Relaxed point defects in AlSbO3 (R-3)

Each is one defect in a periodic cell, named by the atoms that it adds and removes. Nearby atoms may have rearranged, and its site needn't be the most stable one. Unless it was free, the lattice is the bulk crystal's, which may come from another functional.

O in place of one Al atom (Al11O37Sb12, charge -1), loosely relaxed in r2SCAN+rVV10:
60
Lattice="4.8687 -8.4328 0 -2.4344 -7.0274 6.7655 -7.3031 -1.4055 -6.7655" pbc="T T T"
Sb -2.46 -7 -5.362
O -6.504 -3.138 -5.042
O -1.518 -8.459 -4.617
O -6.407 -5.686 -4.5
O -3.937 -4.363 -4.483
O -4.098 -9.775 -4.252
O -4.087 -7.093 -4.215
Al -7.21 -4.195 -3.727
O -2.898 -10.078 -3.505
Al -0.169 -8.52 -3.376
Al -4.857 -5.611 -3.39
Al -2.419 -4.216 -3.379
Al -4.841 -8.36 -3.083
O -3.187 -11.253 -2.636
O -5.745 -4.191 -2.575
O -8.159 -5.387 -2.463
O -0.797 -7.045 -2.382
O 1.584 -8.49 -2.34
O -5.707 -6.917 -2.288
O -3.327 -5.463 -2.295
O -0.85 -4.314 -2.335
O -3.101 -2.809 -2.336
O -5.76 -9.778 -2.237
O -0.782 -9.722 -2.146
O -3.572 -8.352 -1.774
Sb -4.839 -11.254 -1.37
Sb 0.004 -11.276 -1.413
Sb -7.432 -6.887 -1.383
Sb -0.034 -2.816 -1.349
Sb -2.437 -6.908 -1.249
Sb -7.12 -9.865 1.233
Sb 2.349 -9.863 1.313
Sb -2.418 -9.845 1.388
Sb 0.044 -5.784 1.375
Sb -4.897 -5.638 1.39
O 3.26 -11.352 2.171
O -3.98 -12.532 2.34
O -1.686 -5.635 2.349
O -1.695 -14.067 2.394
O 0.851 -12.568 2.352
O -1.573 -11.331 2.377
O -4.135 -9.812 2.355
O 0.706 -9.85 2.366
O -6.482 -8.392 2.408
O -1.544 -8.342 2.358
O 0.949 -7.174 2.445
O -4.004 -7.108 2.359
Al 2.444 -12.629 3.33
Al -2.447 -12.69 3.399
Al -0.024 -11.257 3.407
Al -4.894 -8.412 3.4
Al 0.003 -8.431 3.444
Al -2.433 -7.023 3.386
O 1.755 -14.022 4.417
O 1.585 -11.289 4.393
O -0.73 -9.838 4.446
O -3.285 -8.332 4.431
O -0.861 -7.073 4.437
O -0.859 -12.566 4.459
Sb 0.017 -14.069 5.389

O in place of one Al atom (Al11O37Sb12, charge -3), loosely relaxed in r2SCAN+rVV10:
60
Lattice="4.8687 -8.4328 0 -2.4344 -7.0274 6.7655 -7.3031 -1.4055 -6.7655" pbc="T T T"
Sb -2.526 -7.053 -5.399
Sb -4.863 -2.882 -5.391
O -1.463 -8.45 -4.684
O -6.553 -2.959 -4.554
O -3.973 -4.362 -4.387
O -6.389 -5.603 -4.341
O -4.016 -9.799 -4.196
O -4.048 -7.083 -4.15
Al -0.19 -8.564 -3.429
Al -2.418 -4.252 -3.377
Al -4.851 -5.656 -3.275
Al -7.27 -4.084 -3.313
Al -4.688 -8.525 -3.131
O -0.726 -7.067 -2.41
O -0.82 -4.324 -2.355
O 1.601 -8.574 -2.306
O -8.125 -5.616 -2.332
O -5.684 -4.286 -2.321
O -3.078 -2.831 -2.334
O -5.732 -9.805 -2.194
O -0.727 -9.742 -2.177
O -5.592 -7.034 -2.216
O -3.259 -5.489 -2.237
O -3.138 -11.455 -2.014
O -3.4 -8.421 -1.827
Sb 0.05 -11.237 -1.328
Sb -7.317 -7.066 -1.312
Sb -4.857 -11.332 -1.241
Sb -2.353 -6.959 -1.241
O 2.471 -6.996 0.217
Sb -2.388 -9.875 1.361
Sb -4.837 -5.651 1.376
Sb 2.565 -9.717 1.47
Sb 0.123 -5.688 1.45
O -3.991 -12.565 2.334
O -1.534 -11.369 2.346
O -4.108 -9.854 2.341
O -1.62 -14.09 2.411
O 0.886 -12.629 2.402
O 3.327 -11.31 2.431
O 0.753 -9.848 2.385
O -6.436 -8.396 2.377
O -1.528 -8.389 2.351
O -3.984 -7.126 2.374
O -1.679 -5.655 2.368
O 0.895 -7.112 2.523
Al -2.451 -12.7 3.34
Al 2.519 -12.643 3.391
Al 0.047 -11.241 3.377
Al -4.867 -8.473 3.374
Al -2.372 -7.07 3.365
Al 0.074 -8.456 3.455
O -0.72 -9.876 4.428
O -3.269 -8.371 4.399
O 1.798 -14.093 4.455
O -0.886 -12.538 4.458
O 1.559 -11.402 4.464
O -0.873 -7.174 4.483
Sb 0.021 -14.068 5.147
Sb -2.438 -9.857 5.399

O in place of one Al atom (Al11O37Sb12, charge -5), loosely relaxed in r2SCAN+rVV10:
60
Lattice="4.8687 -8.4328 0 -2.4344 -7.0274 6.7655 -7.3031 -1.4055 -6.7655" pbc="T T T"
Sb -4.847 -2.696 -5.251
O -1.566 -8.514 -5.162
O -4.168 -9.751 -4.957
O -4.147 -6.994 -4.637
O -6.411 -5.444 -4.444
O -3.992 -4.274 -4.41
O -6.46 -2.612 -4.159
O -4.225 -1.253 -4.083
Al -4.626 -8.546 -3.654
Al -1.154 -9.026 -3.44
Al -4.821 -5.65 -3.44
Al -2.391 -4.237 -3.384
Al -7.26 -4.048 -3.247
O -0.695 -7.308 -2.869
O -2.959 -8.508 -2.79
O -5.6 -9.791 -2.622
O -5.472 -7.135 -2.539
O -8.049 -5.631 -2.387
O -3.264 -5.625 -2.427
O -0.844 -4.412 -2.363
O -5.68 -4.373 -2.292
O -3.128 -2.871 -2.248
O -3.208 -11.446 -1.994
O -0.823 -9.803 -1.808
O 1.842 -8.61 -1.806
Sb -7.125 -7.107 -1.471
Sb -4.982 -11.215 -1.387
Sb -2.309 -7.163 -1.432
Sb 0.043 -11.373 -1.181
O -3.57 -8.228 -0.035
Sb -4.871 -13.922 1.096
Sb 2.423 -10.004 1.235
Sb -2.68 -9.691 1.156
Sb -4.589 -5.681 1.217
Sb 0.026 -5.536 1.332
O -1.545 -13.899 1.707
O -4.003 -12.516 2.196
O 0.699 -9.881 2.218
O 0.842 -7.082 2.2
O 1.003 -12.553 2.279
O -1.619 -8.34 2.265
O -1.698 -5.621 2.317
O -1.607 -11.317 2.367
O -4.274 -9.739 2.399
O 3.38 -11.259 2.452
O -4.103 -7.028 2.591
Al -2.339 -12.891 3.035
Al -0.035 -11.307 3.24
Al 0.032 -8.452 3.208
Al 2.509 -12.64 3.406
Al -2.417 -7.066 3.391
Al -4.995 -8.345 3.591
O -0.831 -12.744 4.211
O -0.773 -7.164 4.339
O 1.538 -11.372 4.391
O -0.621 -9.861 4.361
O -3.199 -8.428 4.434
O 1.864 -14.058 4.473
Sb -2.364 -9.964 5.301
Sb 0.115 -13.946 5.448

O in place of one Al atom (Al11O37Sb12, charge -2, atomic moments summing to 0.9 μB), loosely relaxed in r2SCAN+rVV10:
60
Lattice="4.8687 -8.4328 0 -2.4344 -7.0274 6.7655 -7.3031 -1.4055 -6.7655" pbc="T T T"
Sb -2.523 -7.038 -5.376
O -1.49 -8.461 -4.673
O -6.529 -3.001 -4.745
O -6.382 -5.643 -4.375
O -3.962 -4.373 -4.393
O -3.975 -9.885 -4.058
O -4.048 -7.113 -4.118
Al -7.235 -4.125 -3.513
Al -0.211 -8.566 -3.418
Al -2.411 -4.254 -3.361
Al -4.85 -5.651 -3.279
Al -4.719 -8.485 -3.049
O -3.231 -11.248 -2.473
O -0.751 -7.077 -2.387
O -8.135 -5.487 -2.355
O -5.73 -4.243 -2.39
O 1.603 -8.585 -2.262
O -0.823 -4.332 -2.328
O -3.075 -2.834 -2.328
O -0.746 -9.753 -2.173
O -5.628 -7.001 -2.198
O -3.284 -5.48 -2.224
O -5.742 -9.817 -2.139
O -3.439 -8.412 -1.757
Sb -4.797 -11.335 -1.33
Sb 0.049 -11.249 -1.346
Sb -7.366 -6.981 -1.316
Sb -0.008 -2.838 -1.339
Sb -2.368 -6.939 -1.213
O 2.522 -7.038 0.258
Sb -7.204 -9.902 1.324
Sb -2.38 -9.876 1.395
Sb -4.858 -5.666 1.4
Sb 2.52 -9.734 1.464
Sb 0.143 -5.763 1.451
O 3.307 -11.36 2.288
O -1.632 -14.101 2.449
O -3.985 -12.565 2.357
O 0.874 -12.638 2.414
O -1.534 -11.375 2.38
O 0.76 -9.854 2.411
O -4.106 -9.849 2.356
O -6.437 -8.392 2.399
O -1.512 -8.384 2.377
O -3.98 -7.119 2.408
O -1.643 -5.666 2.397
O 0.955 -7.161 2.558
Al -2.453 -12.71 3.378
Al 2.511 -12.645 3.357
Al 0.032 -11.256 3.4
Al -4.862 -8.467 3.397
Al -2.369 -7.068 3.393
Al 0.06 -8.461 3.494
O 1.577 -11.381 4.441
O -3.26 -8.37 4.427
O 1.819 -14.073 4.479
O -0.872 -12.553 4.502
O -0.717 -9.879 4.455
O -0.856 -7.141 4.5
Sb 0.04 -14.087 5.183

O in place of one Al atom (Al11O37Sb12, charge -4, atomic moments summing to 0.8 μB), loosely relaxed in r2SCAN+rVV10:
60
Lattice="4.8687 -8.4328 0 -2.4344 -7.0274 6.7655 -7.3031 -1.4055 -6.7655" pbc="T T T"
Sb -4.858 -2.722 -5.29
O -1.546 -8.492 -5.127
O -4.163 -9.77 -4.958
O -4.139 -6.992 -4.648
O -6.422 -5.452 -4.48
O -3.986 -4.284 -4.433
O -6.469 -2.615 -4.184
Al -4.655 -8.557 -3.698
Al -1.182 -9.109 -3.459
Al -4.841 -5.651 -3.481
Al -2.395 -4.22 -3.404
Al -7.277 -4.046 -3.261
O -2.989 -8.541 -2.827
O -0.729 -7.309 -2.758
O -5.597 -9.78 -2.601
O -5.456 -7.138 -2.55
O -8.052 -5.626 -2.4
O -3.285 -5.6 -2.43
O -0.839 -4.428 -2.38
O -5.686 -4.378 -2.328
O -3.12 -2.874 -2.277
O -3.2 -11.429 -2.014
O 1.801 -8.586 -1.881
O -0.822 -9.824 -1.836
Sb -2.362 -7.163 -1.564
Sb -7.121 -7.095 -1.484
Sb -4.971 -11.221 -1.383
Sb 0.052 -11.393 -1.216
O -3.274 -8.069 -0.048
Sb -4.859 -13.916 1.09
Sb 2.405 -10.013 1.226
Sb -2.57 -9.77 1.265
Sb -4.669 -5.661 1.264
Sb 0.006 -5.55 1.327
O -1.596 -13.892 1.86
O -4 -12.527 2.233
O 0.698 -9.883 2.243
O 0.844 -7.086 2.202
O 0.97 -12.556 2.301
O -1.588 -8.365 2.3
O -1.713 -5.632 2.313
O -1.605 -11.275 2.386
O 3.368 -11.273 2.434
O -4.239 -9.745 2.388
O -6.647 -8.308 2.633
O -4.093 -7.055 2.554
Al -2.365 -12.836 3.128
Al 0.047 -8.446 3.241
Al -0.017 -11.291 3.287
Al 2.503 -12.648 3.401
Al -2.422 -7.069 3.389
Al -4.999 -8.342 3.568
O -0.853 -12.693 4.267
O -0.776 -7.152 4.347
O 1.547 -11.371 4.401
O -0.618 -9.854 4.392
O -3.206 -8.426 4.433
O 1.841 -14.058 4.457
Sb -2.375 -9.959 5.311
Sb 0.107 -13.962 5.456

O in place of one Sb atom (Al12O37Sb11, charge +1), loosely relaxed in r2SCAN+rVV10:
60
Lattice="4.8687 -8.4328 0 -2.4344 -7.0274 6.7655 -7.3031 -1.4055 -6.7655" pbc="T T T"
Sb -2.434 -7.052 -5.389
Sb -4.854 -2.826 -5.4
O -4.002 -9.757 -4.436
O -1.56 -8.529 -4.415
O -4.143 -7.038 -4.408
O -6.425 -5.538 -4.446
O -3.959 -4.297 -4.421
O -6.573 -2.817 -4.441
Al -2.426 -9.852 -3.392
Al -4.868 -8.448 -3.385
Al -0.008 -8.44 -3.377
Al -4.867 -5.64 -3.383
Al -7.291 -4.223 -3.404
Al -2.449 -4.3 -3.317
O -3.137 -11.254 -2.368
O -5.738 -9.77 -2.361
O -0.832 -9.786 -2.37
O -5.594 -7.043 -2.357
O -8.148 -5.548 -2.371
O -5.711 -4.298 -2.371
O -3.096 -2.804 -2.428
O -3.296 -8.545 -2.341
O 1.569 -8.484 -2.327
O -0.728 -7.063 -2.284
O -3.314 -5.564 -2.287
O -0.867 -4.3 -2.324
Sb 0.035 -11.257 -1.398
Sb -4.826 -11.208 -1.358
Sb -7.304 -7.025 -1.381
Sb -2.47 -7.088 -1.315
Sb 0.004 -5.616 1.349
Sb 2.439 -9.837 1.36
Sb -4.888 -5.617 1.369
O -2.574 -10.017 1.841
O -1.861 -11.149 2.226
O 0.817 -12.53 2.334
O 3.29 -11.328 2.335
O -3.931 -9.962 2.271
O -6.393 -8.356 2.322
O -1.526 -8.239 2.293
O 0.858 -7.102 2.327
O -1.726 -5.604 2.321
O -1.737 -14.009 2.363
O -4.041 -12.624 2.419
O 0.73 -9.848 2.351
O -4.036 -7.088 2.357
Al -0.005 -8.422 3.343
Al -2.433 -7.014 3.344
Al 2.443 -12.638 3.378
Al 0.087 -11.204 3.421
Al -4.875 -8.36 3.407
Al -2.514 -12.701 3.459
O -0.892 -12.494 4.331
O -0.784 -9.844 4.309
O -3.276 -8.388 4.326
O 1.697 -14.045 4.395
O -0.87 -7.105 4.424
O 1.595 -11.324 4.462
Sb -0.02 -13.979 5.364
Sb -2.438 -9.823 5.371

O in place of one Sb atom (Al12O37Sb11, charge -1), loosely relaxed in r2SCAN+rVV10:
60
Lattice="4.8687 -8.4328 0 -2.4344 -7.0274 6.7655 -7.3031 -1.4055 -6.7655" pbc="T T T"
Sb -2.446 -7.054 -5.374
Sb -4.854 -2.845 -5.394
O -3.985 -9.755 -4.402
O -1.572 -8.531 -4.403
O -4.147 -7.039 -4.377
O -6.448 -5.569 -4.393
O -4.053 -4.34 -4.399
O -6.575 -2.826 -4.408
Al -2.419 -9.851 -3.36
Al 0.007 -8.44 -3.382
Al -7.298 -4.23 -3.371
Al -2.449 -4.224 -3.404
Al -4.849 -8.442 -3.338
Al -4.875 -5.639 -3.339
O 1.588 -8.525 -2.386
O -0.87 -4.317 -2.357
O -3.151 -11.254 -2.339
O -5.714 -9.764 -2.324
O -0.848 -9.765 -2.338
O -3.273 -8.522 -2.315
O -5.578 -7.038 -2.297
O -0.701 -7.041 -2.335
O -8.171 -5.542 -2.334
O -3.29 -5.55 -2.319
O -5.737 -4.308 -2.317
O -3.174 -2.817 -2.332
Sb -7.318 -7.027 -1.354
Sb -4.863 -11.253 -1.347
Sb -0.004 -11.243 -1.34
Sb -2.417 -7.033 -1.335
Sb -4.873 -5.624 1.35
Sb 2.463 -9.834 1.382
Sb 0.018 -5.657 1.386
O -2.366 -9.969 2.23
O -1.725 -14.032 2.328
O 0.842 -12.549 2.316
O -1.622 -11.261 2.263
O -4.303 -9.909 2.28
O -6.464 -8.352 2.323
O -1.44 -8.24 2.278
O -4.024 -7.097 2.309
O -1.713 -5.599 2.329
O -4.034 -12.621 2.372
O 3.302 -11.331 2.353
O 0.777 -9.839 2.37
O 0.913 -7.095 2.377
Al -4.851 -8.477 3.301
Al -2.414 -7.065 3.295
Al 2.43 -12.652 3.379
Al -2.461 -12.649 3.374
Al 0.011 -11.22 3.365
Al 0.008 -8.423 3.357
O -3.294 -8.351 4.344
O 1.714 -14.072 4.372
O -0.862 -12.557 4.366
O 1.574 -11.341 4.428
O -0.699 -9.839 4.396
O -0.856 -7.099 4.446
Sb 0 -14.059 5.337
Sb -2.443 -9.822 5.317

O in place of one Sb atom (Al12O37Sb11, charge -3), loosely relaxed in r2SCAN+rVV10:
60
Lattice="4.8687 -8.4328 0 -2.4344 -7.0274 6.7655 -7.3031 -1.4055 -6.7655" pbc="T T T"
Sb -2.526 -7.154 -5.255
O -3.914 -9.746 -4.262
O -4.162 -4.5 -4.316
O -6.462 -2.833 -4.278
O -1.622 -8.498 -4.171
O -4.119 -7.076 -4.151
O -6.521 -5.707 -4.205
Al -2.542 -4.175 -3.489
Al -7.24 -4.237 -3.296
Al -2.353 -9.903 -3.207
Al -0.033 -8.409 -3.189
Al -4.928 -5.683 -3.184
Al -4.805 -8.477 -3.143
O -0.84 -4.174 -2.711
O -3.113 -2.775 -2.352
O 1.608 -8.458 -2.283
O -3.346 -13.936 -2.18
O -3.142 -11.275 -2.244
O -5.735 -9.821 -2.238
O -0.711 -6.932 -2.244
O -3.26 -5.523 -2.225
O -5.736 -4.322 -2.152
O -0.837 -9.757 -2.095
O -3.27 -8.567 -2.102
O -5.582 -7.076 -2.088
Sb -4.845 -11.282 -1.254
Sb -7.395 -7.059 -1.264
Sb -2.422 -6.997 -1.215
Sb 0.035 -11.275 -1.113
O -1.74 -11.151 0.578
Sb 2.594 -9.777 1.433
Sb -5.014 -5.43 1.364
Sb -7.005 -9.863 1.486
Sb -0.096 -5.871 1.503
O -1.369 -11.678 1.929
O -4.855 -9.844 2.007
O -1.231 -7.762 2.045
O -4.112 -6.977 2.236
O -4.102 -12.619 2.299
O 0.818 -9.784 2.272
O -1.813 -14.116 2.402
O 0.95 -12.527 2.352
O -1.77 -5.427 2.416
O 3.334 -11.259 2.46
O -6.604 -8.209 2.46
O 1.085 -7.1 2.49
Al -2.499 -12.633 3.21
Al 0.022 -11.185 3.188
Al -4.945 -8.429 3.205
Al -2.454 -6.956 3.154
Al 0.012 -8.359 3.254
Al 2.431 -12.578 3.481
O -3.263 -8.382 4
O -0.823 -9.791 4.066
O -0.916 -12.449 4.242
O 1.676 -14.047 4.433
O -0.892 -7.098 4.438
O 1.502 -11.284 4.455
Sb -2.482 -9.769 5.096
Sb -0.063 -13.899 5.326

O in place of one Sb atom (Al12O37Sb11, charge -5), loosely relaxed in r2SCAN+rVV10:
60
Lattice="4.8687 -8.4328 0 -2.4344 -7.0274 6.7655 -7.3031 -1.4055 -6.7655" pbc="T T T"
Sb -2.429 -7.066 -5.275
O -3.921 -9.663 -4.49
O -6.423 -2.81 -4.463
O -6.458 -5.686 -4.391
O -1.563 -8.489 -4.241
O -4.093 -7.02 -4.238
O -4.049 -4.401 -4.235
O -4.129 -1.32 -4.006
Al -7.242 -4.22 -3.54
Al -2.384 -9.888 -3.427
Al -2.403 -4.152 -3.359
Al -4.815 -8.458 -3.254
Al -4.906 -5.636 -3.249
Al -0.041 -8.474 -3.031
O -3.253 -11.241 -2.63
O -0.726 -4.331 -2.545
O -8.154 -5.471 -2.36
O -5.688 -9.78 -2.311
O -5.832 -4.322 -2.299
O -3.307 -8.541 -2.227
O -5.563 -7.027 -2.19
O -3.275 -5.51 -2.207
O -1.051 -9.771 -2.099
O 1.636 -8.489 -2.122
O -0.745 -7.018 -2.127
O -2.495 -2.746 -2.114
Sb -0.329 -2.705 -1.556
Sb -4.659 -11.24 -1.256
Sb -7.353 -6.95 -1.345
Sb -2.509 -7.033 -1.224
Sb -0.873 -11.36 -0.854
O -2.656 -11.669 -0.257
Sb 2.46 -9.763 1.357
Sb -0.102 -5.92 1.415
Sb -0.253 -13.673 1.507
Sb -6.837 -9.806 1.507
O -1.23 -7.771 2.035
O -4.726 -9.793 2.116
O -1.291 -11.82 2.217
O 3.33 -11.283 2.236
O -4.152 -6.888 2.3
O -1.757 -5.4 2.331
O -4.034 -12.626 2.433
O 0.996 -12.474 2.432
O 0.771 -9.801 2.354
O 1.067 -7.111 2.426
O -1.817 -14.219 2.57
Al -2.43 -6.89 3.11
Al -4.837 -8.389 3.348
Al 0.002 -8.378 3.338
Al -2.384 -12.697 3.359
Al 2.468 -12.536 3.437
Al -0.011 -11.203 3.377
O -3.129 -8.259 3.996
O -0.876 -9.782 4.207
O 1.783 -14.024 4.444
O -0.816 -7.009 4.399
O -0.807 -12.561 4.534
O 1.617 -11.268 4.495
Sb 0.11 -13.993 5.48

O in place of one Sb atom (Al12O37Sb11, charge -2, atomic moments summing to 0.8 μB), loosely relaxed in r2SCAN+rVV10:
60
Lattice="4.8687 -8.4328 0 -2.4344 -7.0274 6.7655 -7.3031 -1.4055 -6.7655" pbc="T T T"
Sb -2.487 -7.087 -5.314
O -4.124 -4.501 -4.364
O -6.441 -2.839 -4.374
O -3.919 -9.767 -4.336
O -1.593 -8.487 -4.284
O -6.527 -5.719 -4.315
O -4.109 -7.088 -4.241
Al -2.519 -4.204 -3.48
Al -7.249 -4.253 -3.408
Al -2.344 -9.903 -3.328
Al -0.02 -8.395 -3.272
Al -4.937 -5.709 -3.294
Al -4.796 -8.482 -3.221
O -0.884 -4.199 -2.524
O -3.101 -11.275 -2.316
O -5.703 -9.812 -2.267
O 1.6 -8.472 -2.318
O -0.722 -6.985 -2.251
O -8.203 -5.502 -2.263
O -3.282 -5.536 -2.267
O -5.74 -4.349 -2.266
O -3.166 -2.792 -2.346
O -0.83 -9.754 -2.226
O -3.255 -8.576 -2.198
O -5.566 -7.075 -2.17
Sb -4.788 -11.259 -1.296
Sb 0.031 -11.288 -1.314
Sb -7.353 -7.008 -1.307
Sb -2.462 -7.022 -1.265
O -1.811 -11.036 0.999
Sb -6.955 -9.86 1.446
Sb 2.5 -9.785 1.412
Sb -4.93 -5.546 1.374
Sb -0.148 -5.933 1.486
O -4.781 -9.856 2.076
O -1.258 -7.816 2.111
O -1.578 -11.361 2.279
O 0.775 -9.807 2.346
O -4.065 -7.038 2.272
O -1.751 -14.009 2.402
O -4.054 -12.61 2.354
O 0.825 -12.506 2.364
O 3.297 -11.271 2.398
O -6.543 -8.183 2.396
O -1.836 -5.452 2.377
O 1.069 -7.129 2.459
Al -4.916 -8.435 3.222
Al -2.434 -6.978 3.226
Al 0.014 -8.359 3.309
Al -2.521 -12.651 3.384
Al 2.413 -12.586 3.445
Al 0.036 -11.165 3.366
O -3.271 -8.395 4.107
O -0.787 -9.765 4.244
O 1.665 -14.043 4.421
O -0.919 -12.451 4.38
O 1.545 -11.294 4.474
O -0.878 -7.065 4.46
Sb -2.477 -9.766 5.24
Sb -0.049 -13.961 5.368

O in place of one Sb atom (Al12O37Sb11, charge -4, atomic moments summing to 0.9 μB), loosely relaxed in r2SCAN+rVV10:
60
Lattice="4.8687 -8.4328 0 -2.4344 -7.0274 6.7655 -7.3031 -1.4055 -6.7655" pbc="T T T"
Sb -2.489 -7.141 -5.28
O -3.939 -9.736 -4.322
O -6.481 -5.692 -4.263
O -6.455 -2.83 -4.331
O -1.599 -8.523 -4.224
O -4.114 -7.057 -4.198
O -4.098 -4.429 -4.228
Al -7.238 -4.236 -3.386
Al -2.432 -4.166 -3.449
Al -2.379 -9.896 -3.298
Al -4.817 -8.465 -3.179
Al -4.899 -5.664 -3.195
Al -0.025 -8.446 -3.13
O -0.748 -4.3 -2.691
O -3.168 -11.263 -2.339
O -5.729 -9.796 -2.233
O -3.287 -8.559 -2.162
O 1.63 -8.487 -2.22
O -0.726 -6.989 -2.218
O -8.187 -5.476 -2.23
O -3.247 -5.526 -2.225
O -5.775 -4.325 -2.194
O -2.577 -2.756 -2.216
O -0.933 -9.744 -2.101
O -5.561 -7.049 -2.118
Sb -7.368 -7.01 -1.284
Sb -4.822 -11.247 -1.241
Sb -2.442 -7.017 -1.226
Sb -0.423 -11.281 -0.949
O -2.225 -11.392 -0.132
Sb -0.211 -13.688 1.418
Sb 2.495 -9.777 1.419
Sb -6.93 -9.853 1.501
Sb -0.08 -5.898 1.472
O -4.792 -9.824 2.011
O -1.229 -7.734 2.018
O -1.308 -11.802 2.076
O -4.142 -6.884 2.232
O -4.067 -12.644 2.313
O 0.767 -9.786 2.35
O -1.824 -14.207 2.443
O 0.99 -12.466 2.41
O 3.328 -11.236 2.417
O -1.744 -5.374 2.373
O 1.068 -7.119 2.494
O -6.58 -8.32 2.637
Al -2.451 -6.88 3.093
Al -2.418 -12.693 3.238
Al -4.859 -8.406 3.241
Al -0.047 -11.197 3.308
Al -0.045 -8.373 3.316
Al 2.444 -12.541 3.485
O -3.161 -8.287 3.916
O -0.903 -9.787 4.163
O 1.734 -14.03 4.435
O -0.853 -12.555 4.404
O -0.85 -7.029 4.413
O 1.535 -11.263 4.506
Sb -2.785 -9.751 5.123
Sb 0.029 -13.978 5.413

Al in place of one O atom (Al13O35Sb12, charge +1), loosely relaxed in r2SCAN+rVV10:
60
Lattice="4.8687 -8.4328 0 -2.4344 -7.0274 6.7655 -7.3031 -1.4055 -6.7655" pbc="T T T"
Sb -5.015 -3.209 -5.487
O -4.041 -9.746 -4.42
O -1.607 -8.494 -4.436
O -6.336 -5.474 -4.383
O -6.619 -2.836 -4.425
O -4.114 -6.977 -4.326
O -3.979 -4.178 -4.109
Al -0.015 -8.478 -3.499
Al -2.445 -9.836 -3.425
Al -4.87 -8.42 -3.338
Al -7.302 -4.213 -3.349
Al -4.824 -5.627 -3.223
Al -2.413 -4.187 -3.098
O 1.666 -8.98 -2.932
O -0.801 -9.821 -2.481
O -8.168 -5.548 -2.381
O -3.129 -11.226 -2.316
O -5.739 -9.744 -2.293
O -3.273 -8.544 -2.32
O -0.632 -7.146 -2.319
O -5.605 -7.042 -2.281
O -3.269 -5.583 -2.163
O -5.777 -4.335 -2.223
O -0.831 -4.35 -2.168
O -3.149 -2.859 -1.766
Al -2.338 -1.197 -1.541
Sb -7.364 -7.026 -1.363
Sb -4.85 -11.225 -1.333
Sb -2.35 -7.121 -1.305
Sb -0.228 -11.234 -1.246
Sb 0.03 -2.885 -1.131
Sb 0.203 -5.562 1.318
Sb -4.934 -5.343 1.264
Sb -4.834 -13.937 1.431
Sb -2.425 -9.943 1.489
Sb 2.355 -9.835 1.458
O -6.597 -8.463 1.633
O -3.906 -7.011 1.905
O -1.609 -5.495 2.16
O -1.705 -14.061 2.324
O 0.88 -12.461 2.334
O 3.307 -11.276 2.372
O 0.646 -9.813 2.428
O -1.658 -8.391 2.43
Al -5.037 -8.294 2.364
O 0.856 -7.097 2.394
O -3.998 -12.505 2.535
O -1.562 -11.375 2.467
O -4.117 -9.77 2.583
Al -2.339 -6.844 3.083
Al 2.464 -12.601 3.335
Al -2.402 -12.702 3.533
Al -0.006 -11.237 3.519
Al -0.034 -8.414 3.467
O 1.726 -14.092 4.215
O -0.945 -7.069 4.363
O -0.793 -12.643 4.486
O 1.606 -11.316 4.454
O -0.751 -9.814 4.503
Sb 0.344 -13.819 5.679

Al in place of one O atom (Al13O35Sb12, charge +3), loosely relaxed in r2SCAN+rVV10:
60
Lattice="4.8687 -8.4328 0 -2.4344 -7.0274 6.7655 -7.3031 -1.4055 -6.7655" pbc="T T T"
Sb -2.515 -6.884 -5.398
Sb -4.913 -2.995 -5.409
O -1.692 -8.474 -4.551
O -4.047 -9.711 -4.456
O -6.598 -2.794 -4.45
O -4.199 -6.984 -4.398
O -6.354 -5.467 -4.438
O -3.954 -4.206 -4.201
Al -0.181 -8.452 -3.611
Al -2.483 -9.827 -3.442
Al -7.294 -4.201 -3.421
Al -4.895 -8.413 -3.339
Al -4.858 -5.618 -3.282
Al -2.415 -4.251 -3.135
O -0.819 -9.756 -2.479
O -8.176 -5.527 -2.469
O -3.139 -11.229 -2.373
O -3.287 -8.532 -2.363
O -0.638 -7.149 -2.389
O -5.745 -9.769 -2.341
O 2.246 -8.859 -2.287
O -5.63 -7.028 -2.316
O -3.273 -5.634 -2.258
O -5.78 -4.308 -2.29
O -0.809 -4.453 -2.167
O -3.214 -2.977 -1.839
Sb -4.865 -11.256 -1.392
Sb -7.393 -7.003 -1.428
Sb -0.296 -11.216 -1.277
Sb -2.358 -7.124 -1.345
Al -2.014 -1.81 -1.307
Sb 0.306 -3.195 -1.056
Sb -4.909 -5.417 1.202
Sb 0.25 -5.591 1.28
Sb 2.367 -9.753 1.409
Sb -2.516 -9.924 1.501
O -3.896 -6.997 2.005
O -1.587 -5.467 2.057
O 0.887 -12.474 2.216
O 3.314 -11.229 2.235
O -6.528 -8.331 2.179
O 0.653 -9.803 2.31
O -1.579 -14.136 2.431
O -3.991 -12.512 2.42
O -1.579 -11.388 2.386
O -1.648 -8.39 2.374
O 0.853 -7.118 2.371
O -4.083 -9.712 2.801
Al -4.924 -8.168 2.794
Al -2.261 -6.812 2.995
Al 2.491 -12.563 3.208
Al -2.409 -12.712 3.446
Al 0.023 -11.227 3.356
Al -0.032 -8.419 3.416
O 1.781 -14.044 4.128
O 1.604 -11.334 4.345
O -0.956 -7.068 4.308
O -0.775 -12.6 4.408
O -0.714 -9.851 4.394
Sb 0.261 -13.966 5.321
